Relaxed structures from a DFT study of an ordered monolayer of the phosphonic acid C12H27O3P (R-PO(OH)2 → RPO3H* + ½ H2, R = dodecyl) on bare Cu(111)

They can include metastable forms, forms that only their symmetry keeps from distorting, and reference structures, such as a clean host or a free molecule. Many lattices were held, and may come from another functional. Learned potentials proposed many of the starting structures, and made any amorphous part.

A slab (24 C, 28 Cu, 52 H, 6 O and 2 P atoms), relaxed in rev-vdW-DF2 with the first 14 atoms held:
112
Lattice="-6.2938 6.5407 0 -3.7763 -2.1802 0 0 0 42" pbc="T T F"
Cu -3.776 -0.727 1
Cu -1.259 -0.727 1
Cu -5.035 1.453 1
Cu -2.518 1.453 1
Cu -8.811 3.634 1
Cu -6.294 3.634 1
Cu -3.776 3.634 1
Cu -2.518 -1.453 3.055
Cu -6.294 0.727 3.055
Cu -3.776 0.727 3.055
Cu -1.259 0.727 3.055
Cu -7.553 2.907 3.055
Cu -5.035 2.907 3.055
Cu -6.294 5.087 3.055
Cu -5.022 -0.007 5.113
Cu -2.511 -0.019 5.143
Cu -3.792 2.2 5.13
Cu -6.304 2.164 5.167
Cu -10.056 4.358 5.205
Cu -7.552 4.376 5.167
Cu -5.013 4.375 5.175
Cu -2.519 1.452 7.086
Cu -5.079 1.445 7.174
Cu -6.287 3.625 7.153
Cu -3.77 -0.701 7.256
Cu -1.249 -0.705 7.286
Cu -8.776 3.626 7.283
Cu -3.787 3.601 7.362
O -4.396 0.585 8.922
O -1.06 -0.252 9.308
O -3.775 3.041 9.296
O -8.669 3.533 9.318
H -1.978 0.665 10.046
P -3.957 1.671 9.952
H -7.422 3.859 10.02
P -6.2 5.679 10.134
O -6.587 4.212 10.539
O -2.636 1.168 10.656
H -6.072 2.018 10.961
H -3.188 -1.089 11.335
C -5.084 1.734 11.347
H -5.166 0.699 11.719
C -9.646 4.406 11.657
H -4.456 3.691 12.038
H -8.663 4.039 12.009
H -1.593 0.282 12.433
C -4.619 2.682 12.455
C -0.597 -0.009 12.799
H -3.643 2.345 12.851
H -6.604 3.105 13.181
H -6.974 5.498 13.179
H -3.772 -0.237 13.506
C -5.636 2.762 13.593
C -3.963 -1.242 13.932
H -5.82 1.747 13.998
H -4.974 4.692 14.309
H -2.997 -1.573 14.363
H -2.186 1.409 14.602
C -5.204 3.692 14.725
C -1.23 1.062 15.042
H -4.254 3.325 15.161
H -7.198 4.201 15.386
H -1.439 0.065 15.474
H -4.346 0.83 15.715
C -6.251 3.834 15.829
C -4.584 -0.158 16.155
H -6.484 2.836 16.248
H -5.572 5.765 16.53
H -3.64 -0.519 16.61
H -2.799 2.571 16.797
C -5.825 4.774 16.955
C -5.635 0.019 17.25
H -4.888 4.397 17.411
H -7.82 5.323 17.584
H -2.107 1.213 17.687
H -4.942 1.956 17.925
C -6.884 4.946 18.043
C -5.2 0.972 18.363
H -7.138 3.957 18.47
H -3.68 -1.843 18.736
H -4.264 0.593 18.821
H -7.188 1.542 19.001
C -6.458 5.891 19.165
C -6.251 1.163 19.456
H -5.526 5.511 19.629
H -2.158 -0.082 19.782
H -2.732 2.36 19.894
H -5.559 3.1 20.129
C -1.229 -0.468 20.247
C -5.807 2.114 20.567
H -7.788 5.085 20.67
H -4.313 -0.723 20.955
H -4.865 1.738 21.011
H -7.79 2.672 21.234
C -0.805 0.47 21.376
C -6.845 2.297 21.674
H -3.655 -2.098 21.844
H -2.795 1.046 21.978
H -7.089 1.312 22.114
H -6.166 4.237 22.339
C -1.878 0.647 22.45
C -6.39 3.248 22.781
H -2.154 -0.345 22.853
H -4.959 0.386 23.231
H -5.433 2.883 23.199
H -8.373 3.782 23.525
C -5.23 -0.618 23.598
C -7.409 3.406 23.908
H -4.351 -1.025 24.127
H -2.262 1.682 24.337
H -7.607 2.441 24.403
H -7.055 4.112 24.676

A slab (24 C, 28 Cu, 52 H, 6 O and 2 P atoms), relaxed in rev-vdW-DF2 with the first 14 atoms held:
112
Lattice="-6.2938 6.5407 0 -3.7763 -2.1802 0 0 0 42" pbc="T T F"
Cu -3.776 -0.727 1
Cu -1.259 -0.727 1
Cu -5.035 1.453 1
Cu -2.518 1.453 1
Cu -8.811 3.634 1
Cu -6.294 3.634 1
Cu -3.776 3.634 1
Cu -2.518 -1.453 3.055
Cu -6.294 0.727 3.055
Cu -3.776 0.727 3.055
Cu -1.259 0.727 3.055
Cu -7.553 2.907 3.055
Cu -5.035 2.907 3.055
Cu -6.294 5.087 3.055
Cu -2.516 0.001 5.113
Cu -5.016 0.007 5.162
Cu -6.287 2.155 5.172
Cu -3.794 2.189 5.166
Cu -7.567 4.355 5.155
Cu -5.023 4.365 5.153
Cu -6.295 6.535 5.168
Cu -2.494 1.469 7.141
Cu -3.766 -0.703 7.209
Cu -1.26 -0.723 7.2
Cu -6.313 3.619 7.151
Cu -5.02 1.438 7.327
Cu -8.836 3.598 7.272
Cu -3.777 3.63 7.255
O -2.372 -0.381 8.936
O -3.963 3.737 9.206
O -9.355 3.767 9.278
O -4.74 1.313 9.386
P -8.743 5.006 9.966
H -6.536 5.149 9.986
H -5.684 0.46 10.125
P -4.077 2.513 10.109
O -7.311 4.673 10.51
O -2.642 2.104 10.637
H -4.47 -1.038 11.092
H -6.056 3.056 11.28
C -3.418 -1.092 11.415
C -5.002 2.953 11.586
H -3.102 -0.067 11.678
H -4.648 3.97 11.842
H -6.109 5.669 12.347
H -5.263 1.03 12.557
C -9.583 4.511 12.629
C -4.878 2.034 12.803
H -8.528 4.46 12.955
H -3.816 1.915 13.087
H -1.425 0.795 13.407
H -6.705 2.82 13.647
C -4.172 -1.547 13.786
C -5.668 2.609 13.98
H -3.817 -0.555 14.127
H -5.237 3.588 14.266
H -7.162 5.244 14.653
H -6.178 0.729 14.917
C -6.75 6.218 14.98
C -5.719 1.696 15.201
H -9.5 3.828 15.343
H -4.689 1.458 15.535
H -2.304 0.501 15.744
H -7.507 2.608 15.996
C -1.301 0.23 16.131
C -6.501 2.311 16.358
H -4.629 -1.002 16.487
H -6.007 3.25 16.677
H -8.245 4.882 16.973
H -3.392 2.632 17.24
C -1.469 -0.723 17.316
C -6.661 1.384 17.56
H -6.765 5.521 17.697
H -5.662 1.074 17.925
H -3.272 0.211 18.064
H -4.656 4.537 18.326
C -2.288 -0.115 18.457
C -7.445 2.022 18.704
H -1.788 0.808 18.811
H -6.924 2.94 19.039
H -9.319 4.57 19.297
C -2.508 -1.055 19.643
H -4.404 2.357 19.561
C -3.879 3.272 19.897
H -7.821 5.15 20.033
H -2.894 2.932 20.276
H -4.289 -0.071 20.381
H -5.646 4.262 20.654
C -3.311 -0.414 20.775
C -4.663 3.919 21.036
H -2.791 0.502 21.118
H -7.913 2.653 21.372
H -0.297 -0.071 21.635
H -5.405 2.075 21.889
C -3.546 -1.337 21.971
C -4.88 2.989 22.228
H -8.864 4.859 22.366
H -3.897 2.647 22.608
H -5.321 -0.344 22.699
H -6.654 3.957 22.99
C -4.342 -0.676 23.096
H -3.821 0.244 23.418
C -5.667 3.63 23.37
H -5.151 4.55 23.698
H -1.32 -0.327 24.016
C -0.785 0.593 24.303
H -6.389 1.774 24.265
C -5.859 2.694 24.563
H -3.599 -1.891 24.749
H -4.888 2.392 24.989
H -1.374 1.094 25.087
H -6.442 3.172 25.366

A slab (24 C, 28 Cu, 52 H, 6 O and 2 P atoms), relaxed in rev-vdW-DF2 with the first 14 atoms held:
112
Lattice="-6.2938 6.5407 0 -3.7763 -2.1802 0 0 0 42" pbc="T T F"
Cu -3.776 -0.727 1
Cu -1.259 -0.727 1
Cu -5.035 1.453 1
Cu -2.518 1.453 1
Cu -8.811 3.634 1
Cu -6.294 3.634 1
Cu -3.776 3.634 1
Cu -2.518 -1.453 3.055
Cu -6.294 0.727 3.055
Cu -3.776 0.727 3.055
Cu -1.259 0.727 3.055
Cu -7.553 2.907 3.055
Cu -5.035 2.907 3.055
Cu -6.294 5.087 3.055
Cu -3.764 2.149 5.116
Cu -6.275 2.182 5.099
Cu -7.552 4.364 5.143
Cu -5.047 4.385 5.12
Cu -5.034 -0.016 5.215
Cu -2.528 -0.012 5.225
Cu -0.011 0.009 5.203
Cu -3.771 3.653 7.055
Cu -5.067 1.451 7.192
Cu -8.773 3.611 7.236
Cu -6.246 3.629 7.193
Cu -2.562 1.443 7.285
Cu -7.537 5.78 7.253
Cu -3.818 -0.758 7.368
O -7.789 4.579 9.015
O -5.346 2.368 9.058
O -2.855 1.788 9.236
O -3.836 -1.087 9.459
H -6.655 2.093 9.746
P -4.047 2.433 9.923
P -2.469 -1.419 10.095
H -1.281 0.442 10.215
O -7.517 1.774 10.215
O -1.836 -0.172 10.819
H -5.74 5.291 11.14
H -4.559 0.634 11.374
C -4.504 1.726 11.52
C -8.925 3.975 11.483
H -5.541 2.074 11.682
H -7.907 3.597 11.675
H -4.209 -1.518 12.55
H -2.669 1.636 12.686
C -3.664 2.113 12.739
H -3.5 3.205 12.733
C -9.512 4.586 12.759
H -2.572 -1.13 13.107
H -6.455 4.856 13.494
C -5.883 5.726 13.874
C -4.38 1.73 14.038
H -5.416 2.119 13.994
H -4.473 0.629 14.103
H -8.661 3.156 14.159
H -1.298 0.124 14.787
C -6.591 6.305 15.098
H -3.615 3.372 15.213
C -3.718 2.272 15.304
H -3.526 -1.517 15.444
H -2.687 1.879 15.394
H -7.261 4.415 15.929
C -6.757 5.341 16.273
H -5.547 2.311 16.448
C -4.508 1.949 16.572
H -5.761 5.028 16.645
H -4.585 0.85 16.691
H -2.267 -0.28 17.022
C -1.269 -0.568 17.409
H -0.781 0.381 17.711
H -3.808 3.654 17.701
C -3.915 2.56 17.841
H -2.889 2.173 17.995
H -8.186 4.122 18.358
C -7.742 5.096 18.647
H -5.779 2.686 18.928
C -4.755 2.298 19.09
H -6.75 4.864 19.083
H -4.87 1.206 19.238
H -3.325 -0.57 19.269
C -2.327 -0.774 19.705
H -1.901 0.22 19.952
H -3.999 4.002 20.188
C -4.173 2.921 20.359
H -3.175 2.484 20.558
H -9.203 3.96 20.753
C -8.788 4.96 20.991
H -6.051 3.203 21.39
H -7.792 4.778 21.441
H -4.399 -0.735 21.581
C -5.063 2.744 21.589
H -5.26 1.667 21.751
C -3.393 -0.89 22.019
H -2.996 0.123 22.23
H -8.026 2.238 22.696
C -4.473 3.347 22.864
H -3.498 2.867 23.078
H -6.433 6.041 23.112
C -3.529 -1.666 23.33
H -8.818 4.728 23.77
H -1.678 1.349 23.932
H -6.349 3.709 23.871
C -5.386 3.204 24.082
H -5.635 2.137 24.227
C -4.44 -0.973 24.344
H -4.049 0.024 24.611
H -0.758 0.623 25.273
H -8.335 2.663 25.267
C -4.785 3.768 25.369
H -3.842 3.255 25.625
H -5.473 3.648 26.221

A slab (24 C, 28 Cu, 52 H, 6 O and 2 P atoms), relaxed in rev-vdW-DF2 with the first 14 atoms held:
112
Lattice="-6.2938 6.5407 0 -3.7763 -2.1802 0 0 0 42" pbc="T T F"
Cu -3.776 -0.727 1
Cu -1.259 -0.727 1
Cu -5.035 1.453 1
Cu -2.518 1.453 1
Cu -8.811 3.634 1
Cu -6.294 3.634 1
Cu -3.776 3.634 1
Cu -2.518 -1.453 3.055
Cu -6.294 0.727 3.055
Cu -3.776 0.727 3.055
Cu -1.259 0.727 3.055
Cu -7.553 2.907 3.055
Cu -5.035 2.907 3.055
Cu -6.294 5.087 3.055
Cu -5.029 -0.011 5.124
Cu -6.298 2.196 5.136
Cu -3.78 2.189 5.133
Cu -2.523 -0.028 5.166
Cu -0.01 -0.005 5.189
Cu -7.533 4.36 5.159
Cu -5.019 4.374 5.185
Cu -5.022 1.441 7.134
Cu -2.548 1.416 7.153
Cu -8.771 3.661 7.22
Cu -3.758 3.652 7.231
Cu -3.839 -0.723 7.289
Cu -1.257 -0.718 7.268
Cu -6.223 3.669 7.254
O -6.297 1.182 8.864
O -8.077 4.708 9.01
O -4.101 -0.87 9.416
O -5.495 3.539 9.382
P -5.717 2.125 9.944
H -4.241 0.532 10.007
P -2.902 -1.611 10.053
H -5.734 4.856 10.084
O -4.356 1.474 10.42
O -5.813 5.712 10.663
H -2.198 0.363 11.152
H -7.549 2.916 11.223
C -6.761 2.173 11.409
H -3.473 3.368 11.439
C -2.373 -0.671 11.497
H -7.687 5.472 11.796
H -4.361 -0.4 12.359
H -5.13 3.053 12.591
C -3.351 -0.711 12.678
C -6.041 2.451 12.742
H -3.437 -1.752 13.039
H -5.701 1.491 13.169
H -7.046 4.237 13.418
H -2.875 1.242 13.477
C -2.877 0.189 13.823
H -7.95 2.756 13.755
C -6.93 3.187 13.75
H -1.825 -0.054 14.064
H -4.771 0.33 14.866
C -3.721 0.066 15.091
H -5.256 3.336 15.116
C -6.35 3.161 15.165
H -3.739 -0.995 15.412
H -6.472 2.145 15.59
H -6.763 5.206 15.714
H -3.156 1.987 15.914
H -8.068 4.083 16.129
C -6.964 4.19 16.112
C -3.214 0.931 16.246
H -2.177 0.635 16.494
H -5.105 1.183 17.268
C -4.077 0.849 17.505
H -5.305 4.014 17.483
C -6.411 4.085 17.533
H -4.173 -0.21 17.816
H -6.754 3.135 17.99
H -6.434 6.198 17.968
H -3.389 2.718 18.359
C -6.786 5.257 18.437
H -7.889 5.345 18.505
C -3.535 1.667 18.678
H -2.528 1.294 18.948
H -5.421 2.075 19.655
H -5.096 4.975 19.755
C -6.189 5.144 19.84
C -4.439 1.635 19.911
H -3.522 -1.452 20.196
H -4.645 0.584 20.187
H -6.596 4.243 20.341
C -6.438 6.373 20.712
H -1.235 -0.003 20.814
H -3.62 3.412 20.847
C -3.856 2.365 21.121
H -2.885 1.903 21.39
H -8.494 3.927 21.999
H -5.723 2.867 22.093
C -9.585 4.096 22.103
C -4.774 2.353 22.343
H -3.147 -0.315 22.419
H -5.051 1.311 22.583
H -6.205 5.384 22.627
C -3.53 -1.201 22.959
H -4.62 -1.044 23.07
H -7.652 1.87 23.334
C -4.154 3.009 23.576
H -3.206 2.493 23.819
C -2.878 -1.28 24.339
H -8.079 5.133 24.252
H -6.02 3.514 24.594
C -5.068 2.996 24.801
H -3.063 -0.366 24.927
H -9.56 4.404 24.916
H -5.315 1.965 25.104
H -4.595 3.496 25.661

A slab (12 C, 16 Cu, 26 H, 3 O and 1 P atoms), relaxed in rev-vdW-DF2 with the first 8 atoms held:
58
Lattice="5.035 0 0 2.5175 4.3604 0 0 0 42" pbc="T T F"
Cu 2.518 1.453 1
Cu 5.035 1.453 1
Cu 3.776 3.634 1
Cu 6.294 3.634 1
Cu 1.259 0.727 3.055
Cu 3.776 0.727 3.055
Cu 2.518 2.907 3.055
Cu 5.035 2.907 3.055
Cu 0.007 0.005 5.1
Cu 2.519 0.014 5.135
Cu 1.267 2.169 5.154
Cu 3.775 2.173 5.158
Cu 6.303 3.636 7.123
Cu 5.045 1.47 7.209
Cu 3.793 3.635 7.164
Cu 2.515 1.467 7.3
O 4.944 0.435 8.986
O 2.588 1.382 9.442
P 3.719 0.469 9.917
H 6.409 2.614 9.867
O 5.704 3.314 10.033
H 4.641 1.937 11.524
H 3.561 4.167 11.481
C 4.223 0.92 11.59
H 3.31 0.976 12.21
C 2.721 4.3 12.188
H 2.251 3.304 12.298
H 1.239 1.383 13.427
C 0.732 0.404 13.546
H 5.051 3.562 13.506
H 4.916 0.591 14.231
C 4.21 3.769 14.195
H 3.692 2.799 14.332
H 2.756 0.856 15.403
H 6.561 3.048 15.509
C 4.757 4.245 15.54
H 1.397 0.09 16.229
C 5.717 3.254 16.196
H 5.201 2.283 16.336
H 4.261 0.348 17.398
H 3.031 2.54 17.523
C 6.262 3.738 17.54
C 2.184 2.751 18.205
H 5.416 3.947 18.224
H 1.667 1.781 18.349
H 3.24 4.211 19.404
C 2.721 3.242 19.549
H 4.528 2.049 19.558
C 3.67 2.257 20.227
H 6.907 3.458 20.225
H 3.154 1.286 20.361
H 4.712 3.707 21.446
H 0.965 1.524 21.613
C 4.19 2.741 21.581
H 3.333 2.951 22.246
C 5.128 1.74 22.252
H 4.614 0.782 22.44
H 5.502 2.113 23.218

A slab (12 C, 16 Cu, 26 H, 3 O and 1 P atoms), relaxed in rev-vdW-DF2 with the first 8 atoms held:
58
Lattice="-2.5175 4.3604 0 -3.7763 -2.1802 0 0 0 42" pbc="T T F"
Cu -3.776 -0.727 1
Cu -1.259 -0.727 1
Cu -5.035 1.453 1
Cu -2.518 1.453 1
Cu -2.517 -1.454 3.055
Cu -3.776 0.727 3.055
Cu -1.259 0.727 3.055
Cu -2.517 2.907 3.055
Cu -5.015 0.01 5.113
Cu -2.482 0.017 5.148
Cu -6.278 2.167 5.155
Cu -3.763 2.188 5.173
Cu -3.736 -0.728 7.135
Cu -4.992 1.45 7.223
Cu -2.472 1.464 7.206
Cu -1.263 -0.703 7.284
O -5.246 0.444 9.034
O -3.85 3.508 9.345
P -2.481 3.237 10.028
H -4.99 2.894 10.053
O -5.701 2.397 10.63
H -3.107 1.191 10.986
C -2.763 2.145 11.428
H -4.481 -0.615 11.757
H -3.618 2.557 11.992
C -1.565 1.909 12.349
H -5.047 0.676 12.834
H -2.267 -0.054 12.914
C -1.893 0.86 13.414
H -3.655 -2.053 13.664
H -2.73 1.218 14.045
C -0.704 0.497 14.301
H -4.091 -0.775 14.798
H -3.97 2.907 14.859
C -1.046 -0.553 15.357
H -5.341 0.837 15.595
H -1.864 -0.172 16
C -2.378 3.409 16.235
H -5.741 2.129 16.728
H -3.153 1.471 16.804
C -2.735 2.37 17.297
H -4.521 -0.622 17.545
H -3.549 2.767 17.936
C -1.556 1.965 18.18
H -4.91 0.685 18.665
H -2.347 0.038 18.764
C -1.927 0.939 19.25
H -3.721 -2.067 19.524
H -2.742 1.348 19.878
C -0.757 0.536 20.147
H -4.107 -0.742 20.624
H -4.092 2.991 20.746
C -1.145 -0.473 21.228
H -5.446 0.872 21.537
H -1.957 -0.045 21.846
C -2.497 3.478 22.129
H -5.873 2.163 22.682
H -2.804 2.72 22.867

A slab (12 C, 16 Cu, 26 H, 3 O and 1 P atoms), relaxed in rev-vdW-DF2 with the first 8 atoms held:
58
Lattice="5.035 0 0 2.5175 4.3604 0 0 0 42" pbc="T T F"
Cu 2.518 1.453 1
Cu 5.035 1.453 1
Cu 3.776 3.634 1
Cu 6.294 3.634 1
Cu 1.259 0.727 3.055
Cu 3.776 0.727 3.055
Cu 2.518 2.907 3.055
Cu 5.035 2.907 3.055
Cu 3.791 2.161 5.129
Cu 5.042 4.354 5.109
Cu 5.026 0.003 5.152
Cu 6.288 2.181 5.16
Cu 3.776 3.609 7.115
Cu 2.529 1.45 7.163
Cu 6.297 3.64 7.24
Cu 5.059 1.433 7.286
O 5.741 4.01 9.159
O 5.276 1.479 9.34
H 3.232 4.152 9.816
P 5.064 2.878 9.932
O 3.484 3.194 9.991
H 1.696 2.763 11.588
C 5.631 2.833 11.648
H 5.245 0.721 11.882
H 5.384 3.803 12.118
C 5.061 1.654 12.444
H 3.961 1.749 12.526
H 1.748 1.517 13.745
C 5.678 1.519 13.838
H 2.953 3.733 13.91
H 5.428 2.405 14.453
C 0.205 0.243 14.555
H 4.137 0.246 14.673
H 1.966 0.078 15.798
C 0.865 0.046 15.919
H 3.242 2.248 15.924
H 0.611 0.896 16.582
C 2.992 3.093 16.596
H 1.892 3.06 16.725
H 4.769 2.921 17.82
H 3.543 0.719 17.946
C 3.669 2.88 17.95
C 3.29 1.561 18.62
H 3.415 3.721 18.624
H 2.19 1.52 18.75
H 5.068 1.393 19.843
C 3.969 1.352 19.974
H 6.371 3.55 19.99
H 3.715 2.196 20.643
C 3.59 0.037 20.653
H 5.007 4.352 20.773
H 2.836 4.241 21.895
C 6.772 4.201 22.016
H 1.608 2.024 22.064
H 3.993 0.691 22.673
C 6.375 2.89 22.691
H 5.287 2.848 22.862
H 1.838 2.766 23.666

A slab (12 C, 20 Cu, 26 H, 3 O and 1 P atoms), relaxed in rev-vdW-DF2 with the first 10 atoms held:
62
Lattice="-5.035 4.3604 0 -3.7763 -2.1802 0 0 0 42" pbc="T T F"
Cu -3.776 -0.727 1
Cu -1.259 -0.727 1
Cu -7.552 1.453 1
Cu -5.035 1.453 1
Cu -2.518 1.453 1
Cu -2.518 -1.453 3.055
Cu -6.294 0.727 3.055
Cu -3.776 0.727 3.055
Cu -1.259 0.727 3.055
Cu -5.035 2.907 3.055
Cu -5.022 -0.033 5.137
Cu -6.296 2.156 5.122
Cu -3.777 2.173 5.129
Cu -2.524 -0.048 5.156
Cu -5.044 4.338 5.191
Cu -7.518 1.388 7.226
Cu -5.004 1.412 7.169
Cu -2.533 1.416 7.163
Cu -6.291 3.598 7.219
Cu -3.829 -0.748 7.322
O -6.567 2.519 8.967
O -3.925 -1.046 9.414
P -2.538 -1.337 10.034
H -1.3 0.493 10.181
O -1.987 -0.042 10.74
H -4.411 3.074 10.774
H -5.678 1.066 11.203
C -7.733 1.756 11.297
C -6.425 1.334 11.974
H -8.473 2.103 12.039
H -3.276 1.479 12.295
H -6.008 2.181 12.546
H -4.579 -0.484 12.854
C -2.872 2.313 12.894
C -5.379 -0.334 13.604
H -3.644 2.562 13.648
H -2.123 -0.245 13.693
H -5.011 0.461 14.28
C -1.808 0.553 14.393
H -8.53 2.169 14.469
H -2.651 0.684 15.1
C -0.572 0.097 15.166
H -6.1 2.351 15.202
H -4.047 -1.292 15.879
C -5.818 3.146 15.921
H -3.729 2.591 16.047
H -6.685 3.251 16.601
H -5.097 0.589 16.748
C -4.598 2.693 16.724
H -4.321 3.484 17.447
C -4.817 1.379 17.472
H -2.732 0.812 17.598
H -5.685 1.482 18.151
H -4.134 -1.172 18.294
C -3.601 0.92 18.276
C -3.828 -0.396 19.02
H -3.321 1.709 19.001
H -6.773 3.341 19.135
H -4.684 -0.278 19.709
C -2.607 -0.882 19.8
H -7.839 2.516 20.298
H -2.315 -0.156 20.577

A slab (12 C, 20 Cu, 26 H, 3 O and 1 P atoms), relaxed in rev-vdW-DF2 with the first 10 atoms held:
62
Lattice="-5.035 4.3604 0 -3.7763 -2.1802 0 0 0 42" pbc="T T F"
Cu -3.776 -0.727 1
Cu -1.259 -0.727 1
Cu -7.552 1.453 1
Cu -5.035 1.453 1
Cu -2.518 1.453 1
Cu -2.518 -1.453 3.055
Cu -6.294 0.727 3.055
Cu -3.776 0.727 3.055
Cu -1.259 0.727 3.055
Cu -5.035 2.907 3.055
Cu -3.769 2.146 5.147
Cu -6.296 2.154 5.114
Cu -5.036 4.351 5.127
Cu -5.041 -0.045 5.178
Cu -2.54 -0.01 5.184
Cu -7.552 1.423 7.179
Cu -5.052 1.44 7.185
Cu -6.277 3.575 7.161
Cu -3.764 -0.785 7.276
Cu -2.546 1.436 7.31
O -3.739 -1.005 9.285
O -2.448 1.775 9.29
H -2.481 -0.727 9.965
P -1.301 1.119 10.067
O -1.592 -0.4 10.393
H -4.173 1.696 11.053
H -5.907 1.585 11.343
C -4.854 -0.282 11.677
C -4.928 1.247 11.724
H -3.884 -0.644 12.066
H -1.854 1.462 12.332
H -7.893 1.577 12.722
H -5.849 3.563 13.013
C -4.727 1.726 13.165
C -4.853 3.234 13.364
H -3.735 1.392 13.53
H -5.464 1.218 13.819
H -2.83 -0.839 14.455
H -4.558 -1.075 14.751
C -4.652 3.643 14.824
C -3.552 -1.4 15.081
H -7.425 1.138 15.164
H -5.374 3.09 15.457
H -2.839 1.057 16.195
C -3.356 -1.016 16.547
H -4.559 0.781 16.494
C -3.545 0.475 16.82
H -2.344 -1.325 16.876
H -4.065 -1.595 17.172
H -6.643 0.754 17.949
C -3.352 0.851 18.289
H -4.581 2.632 18.254
H -2.333 0.557 18.611
C -3.562 2.337 18.573
H -4.048 0.257 18.912
H -6.675 2.634 19.715
C -3.366 2.708 20.044
H -8.391 2.318 20.055
C -7.363 2.016 20.317
H -6.121 0.238 20.358
H -4.057 2.108 20.665
H -7.199 2.268 21.376

A slab (12 C, 20 Cu, 26 H, 3 O and 1 P atoms), relaxed in rev-vdW-DF2 with the first 10 atoms held:
62
Lattice="-5.035 4.3604 0 -3.7763 -2.1802 0 0 0 42" pbc="T T F"
Cu -3.776 -0.727 1
Cu -1.259 -0.727 1
Cu -7.552 1.453 1
Cu -5.035 1.453 1
Cu -2.518 1.453 1
Cu -2.518 -1.453 3.055
Cu -6.294 0.727 3.055
Cu -3.776 0.727 3.055
Cu -1.259 0.727 3.055
Cu -5.035 2.907 3.055
Cu -2.52 -0.008 5.128
Cu -6.288 2.147 5.145
Cu -5.036 4.333 5.113
Cu -5.058 -0.01 5.184
Cu -3.782 2.134 5.177
Cu -3.758 -0.779 7.159
Cu -7.569 1.445 7.185
Cu -6.292 3.609 7.177
Cu -5.063 1.442 7.308
Cu -2.504 1.402 7.28
O -2.479 1.199 9.292
O -4.961 1.812 9.282
H -5.004 -0.686 9.978
P -3.821 1.161 10.072
O -4.123 -0.351 10.418
H -6.672 1.739 11.037
H -4.63 3.833 11.328
C -7.431 1.303 11.711
C -3.598 1.953 11.675
H -2.635 1.585 12.071
H -4.383 1.531 12.329
H -1.531 -0.56 12.679
H -3.265 -0.709 12.982
C -7.222 1.79 13.148
C -2.275 -1.058 13.331
H -6.238 1.435 13.516
H -4.195 3.485 13.805
H -5.196 -0.787 14.381
H -3.153 1.227 14.688
C -2.057 -0.636 14.786
C -2.159 0.87 15.02
H -6.1 3.368 15.127
H -2.797 -1.154 15.428
H -5.089 1.126 16.092
H -6.824 0.948 16.378
C -1.942 1.271 16.478
C -5.831 0.595 16.721
H -4.723 -1.263 16.814
H -2.678 0.742 17.115
H -5.012 3.031 17.816
H -6.747 2.842 18.088
C -5.631 0.989 18.184
C -5.756 2.491 18.436
H -4.637 0.642 18.526
H -6.369 0.451 18.81
H -3.707 -1.595 19.554
H -1.67 0.377 19.848
C -5.568 2.878 19.904
C -0.67 0.02 20.146
H -4.573 2.533 20.246
H -6.306 2.332 20.521
H -0.522 0.281 21.205
